Relaxed structures from a DFT study of As on Ge's site in Ge (Fd-3m)

They can include metastable forms and reference structures, such as a clean host or a free molecule. Learned potentials proposed many of the starting structures, and made any amorphous part.

A periodic cell (AsGe439, charge +1), relaxed in r2SCAN:
440
Lattice="-14.19 8.514 17.028 -8.514 -17.028 -14.19 5.676 -5.676 22.7039" pbc="T T T"
Ge -8.515 -17.026 -11.35
Ge -7.096 -15.608 -9.933
Ge -8.514 -14.189 -8.514
Ge -5.678 -11.351 -8.512
Ge -7.095 -18.448 -7.096
Ge -9.932 -15.61 -7.097
Ge -12.771 -12.772 -7.099
Ge -7.097 -12.771 -7.094
Ge -8.513 -17.028 -5.677
Ge -11.351 -14.189 -5.679
Ge -5.675 -14.189 -5.676
Ge -8.516 -11.351 -5.674
Ge -5.677 -8.514 -5.676
Ge -7.094 -15.61 -4.259
Ge -15.61 -12.771 -4.267
Ge -9.935 -12.774 -4.256
Ge -7.096 -9.933 -4.258
Ge -4.259 -7.096 -4.258
Ge -17.029 -11.35 -2.853
Ge -5.675 -17.027 -2.837
Ge -8.51 -14.189 -2.839
Ge -5.675 -11.351 -2.839
Ge -11.353 -11.346 -2.837
Ge -8.513 -8.512 -2.839
Ge -5.677 -5.676 -2.838
Ge -7.094 -18.448 -1.421
Ge -9.926 -15.615 -1.425
Ge -4.256 -15.608 -1.42
Ge -12.764 -12.793 -1.427
Ge -7.092 -12.772 -1.42
Ge -15.631 -9.925 -1.427
Ge -9.93 -9.933 -1.419
Ge -4.257 -9.933 -1.419
Ge -7.096 -7.095 -1.419
Ge -4.26 -4.257 -1.42
Ge -5.676 -19.866 0.001
Ge -8.51 -17.029 0.001
Ge -11.336 -14.191 -0.001
Ge -5.673 -14.19 0
Ge -8.508 -11.35 -0.001
Ge -2.838 -11.352 0
Ge -14.163 -11.325 -0.027
Ge -17.029 -8.498 -0.001
Ge -11.352 -8.514 -0.005
Ge -5.675 -8.513 0
Ge -8.516 -5.678 0
Ge -2.84 -5.676 0
Ge -5.678 -2.839 0
Ge -4.258 -18.446 1.418
Ge -7.092 -15.61 1.418
As -15.61 -12.771 1.419
Ge -9.923 -12.771 1.419
Ge -4.256 -12.771 1.419
Ge -18.456 -9.925 1.397
Ge -12.764 -9.926 1.44
Ge -7.092 -9.932 1.42
Ge -15.61 -7.085 1.419
Ge -9.936 -7.097 1.421
Ge -4.258 -7.095 1.419
Ge -7.098 -4.258 1.419
Ge -1.423 -4.258 1.419
Ge -4.26 -1.42 1.418
Ge -5.674 -17.028 2.839
Ge -8.508 -14.191 2.84
Ge -2.837 -14.19 2.839
Ge -11.336 -11.35 2.84
Ge -5.673 -11.352 2.839
Ge -19.866 -8.514 2.844
Ge -14.188 -8.499 2.84
Ge -8.51 -8.512 2.839
Ge -2.838 -8.514 2.838
Ge -11.351 -5.672 2.838
Ge -5.676 -5.675 2.838
Ge -8.514 -2.837 2.838
Ge -2.84 -2.837 2.839
Ge -14.162 -14.217 2.865
Ge -17.055 -11.324 2.865
Ge -4.26 -21.283 4.255
Ge -7.096 -18.447 4.256
Ge -9.93 -15.609 4.256
Ge -4.257 -15.609 4.256
Ge -7.092 -12.77 4.258
Ge -12.764 -12.75 4.264
Ge -15.588 -9.925 4.264
Ge -9.927 -9.927 4.262
Ge -4.256 -9.933 4.257
Ge -18.447 -7.091 4.256
Ge -12.766 -7.088 4.262
Ge -7.094 -7.093 4.259
Ge -1.421 -7.096 4.258
Ge -15.61 -4.253 4.258
Ge -9.932 -4.255 4.258
Ge -4.258 -4.257 4.257
Ge -7.095 -1.419 4.256
Ge -1.42 -1.42 4.256
Ge -4.257 1.418 4.255
Ge -5.677 -19.866 5.677
Ge -8.512 -17.029 5.678
Ge -2.838 -17.027 5.677
Ge -11.352 -14.196 5.676
Ge -5.674 -14.19 5.677
Ge -14.188 -11.35 5.691
Ge -8.51 -11.352 5.678
Ge -2.837 -11.352 5.677
Ge -17.034 -8.514 5.676
Ge -11.349 -8.511 5.679
Ge -5.675 -8.514 5.677
Ge -19.868 -5.674 5.678
Ge -14.191 -5.672 5.678
Ge -8.513 -5.673 5.678
Ge -2.839 -5.676 5.676
Ge -11.352 -2.836 5.676
Ge -5.676 -2.838 5.676
Ge 0.002 -2.837 5.674
Ge -8.514 0 5.675
Ge -2.838 0.001 5.676
Ge -4.257 -18.448 7.093
Ge -12.772 -15.609 7.098
Ge -7.094 -15.609 7.094
Ge -15.61 -12.771 7.104
Ge -9.935 -12.769 7.093
Ge -4.257 -12.771 7.095
Ge -18.447 -9.933 7.098
Ge -12.766 -9.928 7.101
Ge -7.094 -9.932 7.096
Ge -1.42 -9.933 7.096
Ge -15.607 -7.096 7.093
Ge -9.931 -7.092 7.097
Ge -4.257 -7.095 7.095
Ge -18.448 -4.256 7.095
Ge -12.771 -4.255 7.096
Ge -7.094 -4.255 7.097
Ge -1.418 -4.258 7.092
Ge -15.61 -1.418 7.095
Ge -9.933 -1.418 7.094
Ge -4.256 -1.421 7.093
Ge -7.095 1.418 7.091
Ge -2.837 -19.868 8.515
Ge -5.674 -17.029 8.515
Ge -14.188 -14.191 8.52
Ge -8.515 -14.191 8.512
Ge -2.838 -14.189 8.515
Ge -17.029 -11.35 8.52
Ge -11.35 -11.353 8.517
Ge -5.675 -11.352 8.515
Ge -19.867 -8.512 8.515
Ge -14.19 -8.512 8.518
Ge -8.513 -8.514 8.515
Ge -2.838 -8.514 8.515
Ge -17.029 -5.677 8.512
Ge -11.352 -5.674 8.515
Ge -5.676 -5.676 8.514
Ge 0 -5.676 8.515
Ge -14.191 -2.837 8.514
Ge -8.514 -2.836 8.517
Ge -2.836 -2.839 8.512
Ge -11.353 -0.001 8.513
Ge -5.676 -0.001 8.511
Ge -8.515 2.837 8.509
Ge -4.259 -21.285 9.931
Ge -7.095 -18.447 9.932
Ge -1.42 -18.446 9.932
Ge -9.934 -15.609 9.932
Ge -4.258 -15.609 9.932
Ge -12.771 -12.77 9.936
Ge -7.097 -12.771 9.931
Ge -1.42 -12.771 9.933
Ge -15.609 -9.932 9.936
Ge -9.932 -9.932 9.934
Ge -4.258 -9.933 9.933
Ge -18.447 -7.095 9.933
Ge -12.77 -7.093 9.934
Ge -7.094 -7.095 9.933
Ge -1.42 -7.096 9.932
Ge -15.609 -4.258 9.931
Ge -9.932 -4.257 9.934
Ge -4.255 -4.259 9.93
Ge 1.418 -4.258 9.932
Ge -18.448 -1.419 9.932
Ge -12.772 -1.419 9.932
Ge -7.093 -1.417 9.934
Ge -1.417 -1.422 9.93
Ge -9.933 1.42 9.929
Ge -4.252 1.414 9.925
Ge -2.835 -0.002 11.35
Ge -5.674 2.837 11.337
Ge -5.676 -19.866 11.352
Ge -8.513 -17.028 11.351
Ge -2.838 -17.027 11.352
Ge -11.351 -14.19 11.353
Ge -5.677 -14.19 11.351
Ge 0 -14.189 11.353
Ge -14.19 -11.352 11.355
Ge -8.513 -11.352 11.353
Ge -2.838 -11.352 11.353
Ge -17.028 -8.513 11.354
Ge -11.352 -8.514 11.353
Ge -5.675 -8.515 11.353
Ge 0 -8.514 11.353
Ge -14.19 -5.675 11.353
Ge -8.514 -5.678 11.353
Ge -2.837 -5.677 11.353
Ge -17.028 -2.839 11.351
Ge -11.353 -2.839 11.351
Ge -5.675 -2.841 11.351
Ge 0.001 -2.839 11.352
Ge -14.191 -0.001 11.351
Ge -8.52 0.001 11.353
Ge -11.351 2.832 11.353
Ge -4.257 -18.447 12.769
Ge -12.772 -15.609 12.77
Ge -7.096 -15.609 12.769
Ge -1.42 -15.609 12.77
Ge -15.61 -12.771 12.772
Ge -9.933 -12.77 12.77
Ge -4.259 -12.771 12.769
Ge -18.447 -9.933 12.771
Ge -12.771 -9.932 12.771
Ge -7.095 -9.934 12.771
Ge -1.42 -9.933 12.77
Ge -15.609 -7.094 12.771
Ge -9.933 -7.097 12.772
Ge -4.257 -7.096 12.77
Ge 1.418 -7.095 12.77
Ge -18.447 -4.257 12.77
Ge -12.771 -4.257 12.771
Ge -7.094 -4.26 12.77
Ge -1.418 -4.259 12.769
Ge -15.61 -1.42 12.77
Ge -9.933 -1.422 12.771
Ge -4.252 -1.426 12.765
Ge -12.776 1.42 12.771
Ge -7.074 1.412 12.763
Ge -9.941 4.279 12.763
Ge -11.352 -17.028 14.188
Ge -5.675 -17.027 14.188
Ge -14.19 -14.19 14.191
Ge -8.513 -14.189 14.189
Ge -2.838 -14.19 14.19
Ge -17.028 -11.352 14.191
Ge -11.351 -11.352 14.19
Ge -5.676 -11.352 14.19
Ge 0 -11.352 14.19
Ge -14.19 -8.514 14.191
Ge -8.514 -8.516 14.192
Ge -2.838 -8.515 14.19
Ge -17.026 -5.674 14.19
Ge -11.352 -5.677 14.19
Ge -5.675 -5.679 14.19
Ge 0 -5.677 14.191
Ge -14.188 -2.836 14.189
Ge -8.515 -2.843 14.189
Ge -2.836 -2.842 14.191
Ge -17.029 -0.001 14.189
Ge -11.351 0.001 14.184
Ge -5.674 -0.015 14.189
Ge -14.196 2.837 14.189
Ge -8.54 2.812 14.164
Ge -11.368 5.678 14.189
Ge -9.934 -15.608 15.605
Ge -4.258 -15.609 15.608
Ge -12.773 -12.769 15.607
Ge -7.096 -12.771 15.608
Ge -1.42 -12.771 15.607
Ge -15.61 -9.932 15.608
Ge -9.934 -9.935 15.61
Ge -4.258 -9.934 15.608
Ge 1.417 -9.933 15.608
Ge -12.772 -7.095 15.609
Ge -7.096 -7.097 15.609
Ge -1.42 -7.096 15.608
Ge -15.608 -4.255 15.609
Ge -9.934 -4.26 15.609
Ge -4.257 -4.261 15.608
Ge 1.416 -4.255 15.607
Ge -12.77 -1.417 15.611
Ge -7.095 -1.429 15.609
Ge -1.421 -1.418 15.606
Ge -15.613 1.418 15.609
Ge -9.941 1.412 15.63
Ge -4.25 1.411 15.587
Ge -12.782 4.257 15.609
Ge -8.512 -17.026 17.023
Ge -11.351 -14.188 17.025
Ge -5.674 -14.188 17.027
Ge -14.19 -11.351 17.028
Ge -8.513 -11.354 17.03
Ge -2.837 -11.352 17.027
Ge -17.027 -8.513 17.028
Ge -11.352 -8.514 17.028
Ge -5.675 -8.515 17.028
Ge -0.001 -8.514 17.028
Ge -14.19 -5.676 17.028
Ge -8.514 -5.678 17.028
Ge -2.837 -5.678 17.029
Ge 2.836 -5.675 17.029
Ge -11.353 -2.841 17.028
Ge -5.674 -2.844 17.03
Ge -0.002 -2.836 17.03
Ge -14.193 -0.001 17.028
Ge -8.515 -0.015 17.03
Ge -2.838 0 17.035
Ge -11.367 2.837 17.03
Ge -14.196 5.678 17.03
Ge -12.777 -15.603 18.439
Ge -7.096 -15.609 18.443
Ge -15.612 -12.769 18.444
Ge -9.936 -12.773 18.448
Ge -4.257 -12.77 18.446
Ge -12.773 -9.931 18.445
Ge -7.096 -9.933 18.447
Ge -1.42 -9.933 18.446
Ge -15.61 -7.095 18.446
Ge -9.934 -7.095 18.447
Ge -4.258 -7.096 18.447
Ge 1.416 -7.094 18.446
Ge -12.773 -4.258 18.447
Ge -7.097 -4.26 18.447
Ge -1.42 -4.258 18.446
Ge -15.611 -1.42 18.447
Ge -4.258 -1.423 18.446
Ge -12.776 7.095 18.446
Ge -9.939 -1.426 18.452
Ge -12.779 1.414 18.452
Ge -7.117 1.412 18.454
Ge -9.941 4.236 18.454
Ge -14.193 -14.187 19.864
Ge -8.508 -14.19 19.867
Ge -17.029 -11.351 19.866
Ge -5.674 -11.351 19.865
Ge -11.351 -11.348 19.865
Ge -14.19 -8.513 19.867
Ge -8.513 -8.513 19.866
Ge -2.838 -8.514 19.866
Ge 2.835 -8.514 19.866
Ge -11.352 -5.676 19.866
Ge -5.675 -5.677 19.867
Ge -0.001 -5.676 19.867
Ge -14.191 -2.839 19.867
Ge -8.513 -2.841 19.868
Ge -2.836 -2.839 19.868
Ge -11.354 -0.002 19.869
Ge -5.67 0.001 19.866
Ge -14.193 2.839 19.868
Ge -8.515 2.837 19.881
Ge -11.351 5.682 19.866
Ge -12.777 -12.764 21.279
Ge -7.096 -12.767 21.285
Ge -15.611 -9.931 21.283
Ge -9.935 -9.93 21.284
Ge -4.258 -9.933 21.285
Ge -12.773 -7.094 21.284
Ge -7.096 -7.095 21.285
Ge -1.421 -7.095 21.284
Ge 4.252 -7.094 21.283
Ge -15.61 -4.257 21.285
Ge -9.935 -4.258 21.286
Ge -4.258 -4.257 21.284
Ge 1.417 -4.257 21.284
Ge -12.774 -1.421 21.287
Ge -7.098 -1.417 21.283
Ge -1.419 -1.42 21.285
Ge -9.939 1.414 21.291
Ge -12.77 4.254 21.282
Ge -14.191 -11.348 22.705
Ge -8.512 -11.346 22.703
Ge -11.352 -8.511 22.705
Ge -5.675 -8.512 22.704
Ge -14.19 -5.675 22.705
Ge -8.514 -5.676 22.705
Ge -2.838 -5.676 22.704
Ge 2.836 -5.676 22.705
Ge -11.352 -2.839 22.706
Ge -5.675 -2.836 22.702
Ge 0 -2.838 22.705
Ge -14.191 0 22.706
Ge -8.513 -0.001 22.708
Ge -2.836 -0.001 22.705
Ge -11.353 2.839 22.708
Ge -15.609 -12.772 24.12
Ge -12.773 -9.929 24.122
Ge -7.095 -9.929 24.124
Ge -15.61 -7.094 24.122
Ge -9.934 -7.093 24.123
Ge -4.258 -7.094 24.122
Ge -12.773 -4.257 24.124
Ge -7.096 -4.255 24.121
Ge -1.42 -4.257 24.122
Ge -9.935 -1.42 24.124
Ge -4.258 -1.419 24.122
Ge -12.773 1.418 24.124
Ge -7.097 1.418 24.125
Ge -9.934 4.256 24.126
Ge -11.353 -11.346 25.544
Ge -14.191 -8.512 25.543
Ge -8.514 -8.511 25.543
Ge -11.352 -5.675 25.543
Ge -5.676 -5.674 25.541
Ge 0 -5.676 25.542
Ge -14.19 -2.838 25.544
Ge -8.514 -2.838 25.543
Ge -2.838 -2.838 25.541
Ge -11.352 0 25.543
Ge -5.675 -0.001 25.543
Ge -8.514 2.838 25.545
Ge -11.352 5.677 25.544
Ge -12.772 -7.094 26.961
Ge -7.095 -7.092 26.96
Ge -9.934 -4.256 26.961
Ge -4.258 -4.257 26.959
Ge -12.771 -1.419 26.962
Ge -7.097 -1.419 26.961
Ge -1.42 -1.419 26.958
Ge -9.935 1.418 26.961
Ge -11.353 -8.512 28.382
Ge -8.514 -5.675 28.381
Ge -11.351 -2.838 28.382
Ge -5.677 -2.838 28.379
Ge 0 -2.838 28.378
Ge -8.514 0 28.38
Ge -11.352 2.838 28.381
Ge -12.772 -4.257 29.799
Ge -7.096 -4.256 29.798
Ge -9.933 -1.418 29.8
Ge -4.259 -1.418 29.795
Ge -7.098 1.42 29.797
Ge -9.935 4.257 29.798
Ge -11.353 -5.675 31.218
Ge -8.512 -2.839 31.221
Ge -11.353 0 31.218
Ge -5.678 0 31.215
Ge -8.515 2.838 31.218
Ge -9.935 -4.256 32.637
Ge -7.095 -1.416 32.638
Ge -9.937 1.421 32.635
Ge -11.354 -2.838 34.056
Ge -8.518 0 34.055
Ge -9.938 -1.418 35.473
Ge -7.104 1.425 35.469
Ge -8.518 2.84 36.895
